Relaxed structures: R-3m KDyS2(10-14) on Pnma Sb2Se3(101)

2 cells of KDyS2(10-14) on 1 of Sb2Se3(101), with [1-210] along [010]; the film is strained by −0.7% and −3.2% in the plane and +1.0% along its normal. The learned potential PET-MAD placed the film on the substrate, for up to three pairs of terminations. DFT then relaxed up to 6 Å on each side of the interface, with the rest of the substrate held and the rest of the film rigid, and the same atoms of each slab alone.

The interface (14 Dy, 14 K, 28 S, 24 Sb and 36 Se atoms), relaxed in r2SCAN+rVV10:
116
Lattice="3.9915 0 0 0 16.7098 0 0 0 60.48" pbc="T T F"
Se 2.996 14.915 7.377
Se 0.998 11.791 8.635
Sb 1.002 14.415 9.035
Se 0.988 8.284 9.074
Sb 2.983 6.592 9.534
Se 0.995 4.117 10.498
Sb 2.994 11.035 10.462
Sb 2.987 1.997 11.113
Se 2.996 13.41 11.472
Se 0.995 0.184 11.837
Se 2.987 6.963 12.131
Se 1.001 10.396 12.646
Sb 0.987 5.099 12.877
Se 2.994 2.97 13.508
Sb 0.998 12.845 13.524
Sb 0.998 0.626 14.488
Se 2.994 15.548 14.651
Sb 2.994 9.497 14.989
Se 2.994 12.143 15.366
Se 2.994 6.311 15.56
Se 0.998 9.389 16.781
Se 0.998 3.556 16.975
Sb 0.998 6.202 17.352
Se 0.998 0.151 17.69
Sb 2.994 15.073 17.853
Sb 2.994 2.855 18.818
Se 0.998 12.729 18.833
Sb 2.994 10.597 19.449
Se 2.994 5.293 19.725
Se 0.998 8.777 20.206
Se 2.994 15.53 20.486
Se 0.998 2.304 20.967
Sb 0.998 13.71 21.243
Sb 0.998 4.742 21.875
Se 2.994 11.578 21.859
Sb 0.998 9.234 22.839
Se 2.994 7.446 23.002
Sb 2.994 1.395 23.34
Se 2.994 4.041 23.717
Se 2.994 14.918 23.911
Se 0.998 1.286 25.132
Se 0.998 12.164 25.327
Sb 0.998 14.809 25.704
Se 0.998 8.759 26.041
Sb 2.994 6.971 26.204
Sb 2.994 11.462 27.169
Se 1.285 4.526 27.362
Sb 3.374 2.312 28.192
Se 2.932 13.84 28.197
Se 3.235 7.405 28.858
Se 1.375 0.563 28.975
Se 0.886 10.799 29.183
Sb 1.283 5.594 29.691
Sb 0.791 13.132 30.34
Se 3.333 3.532 30.515
Sb 2.843 9.523 31.136
Sb 1.632 1.205 31.774
Se 2.885 12.15 32.049
Se 3.604 16.134 32.144
Se 0.756 8.148 32.329
S 1.908 1.852 34.483
K 0.038 4.383 34.678
S 2.114 10.282 35.043
K 0.082 12.598 35.006
Dy 3.917 0.021 35.093
S 2.099 6.615 35.313
Dy 0.11 8.537 35.253
S 1.941 14.958 35.307
S 3.981 0.17 37.785
S 0.063 8.457 37.94
K 2.011 2.497 37.968
Dy 2.05 6.6 38.025
Dy 1.994 14.99 38.041
K 2.035 10.812 38.078
S 0.044 4.752 38.228
S 0.008 13.169 38.244
S 2.023 6.689 40.789
S 2.023 15.044 40.789
K 0.027 0.654 40.996
Dy 0.027 4.831 40.996
K 0.027 9.008 40.996
Dy 0.027 13.186 40.996
S 2.022 2.972 41.205
S 2.022 11.327 41.205
S 0.028 4.877 43.753
S 0.028 13.232 43.753
Dy 2.022 3.019 43.96
K 2.023 7.196 43.96
Dy 2.022 11.374 43.96
K 2.023 15.551 43.96
S 0.026 1.159 44.169
S 0.026 9.514 44.169
S 2.023 3.064 46.717
S 2.023 11.419 46.717
Dy 0.027 1.207 46.923
K 0.027 5.384 46.924
Dy 0.027 9.562 46.923
K 0.027 13.739 46.924
S 2.022 7.702 47.133
S 2.022 16.057 47.133
S 0.028 1.239 49.702
S 0.028 9.594 49.702
K 2.025 3.531 49.91
Dy 2.022 7.77 49.904
K 2.025 11.886 49.91
Dy 2.022 16.125 49.904
S 0.026 5.877 49.996
S 0.026 14.232 49.996
Dy 0.026 5.785 52.645
Dy 0.026 14.14 52.645
S 2.025 7.683 52.66
S 2.025 16.038 52.66
K 0.032 1.692 53.071
S 2.024 4.068 53.053
K 0.032 10.047 53.071
S 2.024 12.423 53.053

The strained slab of R-3m KDyS2(10-14) alone (14 Dy, 14 K and 28 S atoms), relaxed in r2SCAN+rVV10:
56
Lattice="3.9915 0 0 0 16.7098 0 0 0 32" pbc="T T F"
S 2.03 1.95 6.921
K 0.035 4.338 6.902
S 2.03 10.305 6.919
K 0.035 12.692 6.891
Dy 0.034 0.233 7.344
S 2.03 6.7 7.322
Dy 0.034 8.588 7.343
S 2.03 15.054 7.321
S 0.033 0.155 9.97
S 0.034 8.511 9.97
K 2.029 2.504 10.072
Dy 2.029 6.621 10.075
K 2.03 10.861 10.071
Dy 2.028 14.975 10.075
S 0.033 4.803 10.272
S 0.033 13.158 10.272
S 2.029 6.698 12.838
S 2.029 15.053 12.838
K 0.032 0.663 13.044
Dy 0.032 4.84 13.044
K 0.032 9.018 13.044
Dy 0.032 13.195 13.044
S 2.027 2.981 13.253
S 2.027 11.336 13.253
S 0.033 4.886 15.801
S 0.033 13.241 15.801
Dy 2.028 3.028 16.008
K 2.028 7.205 16.008
Dy 2.028 11.383 16.008
K 2.028 15.56 16.008
S 0.031 1.169 16.217
S 0.031 9.524 16.217
S 2.029 3.074 18.765
S 2.029 11.429 18.765
Dy 0.032 1.216 18.971
K 0.032 5.393 18.972
Dy 0.032 9.571 18.971
K 0.032 13.748 18.972
S 2.027 7.712 19.181
S 2.027 16.066 19.181
S 0.033 1.248 21.75
S 0.033 9.603 21.75
K 2.03 3.541 21.959
S 0.032 5.887 22.044
Dy 2.028 7.779 21.952
K 2.03 11.896 21.959
S 0.032 14.242 22.044
Dy 2.028 16.134 21.952
Dy 0.031 5.795 24.693
S 2.03 7.692 24.708
Dy 0.031 14.149 24.693
S 2.03 16.047 24.708
K 0.037 1.702 25.119
S 2.029 4.078 25.101
K 0.037 10.057 25.119
S 2.029 12.433 25.101
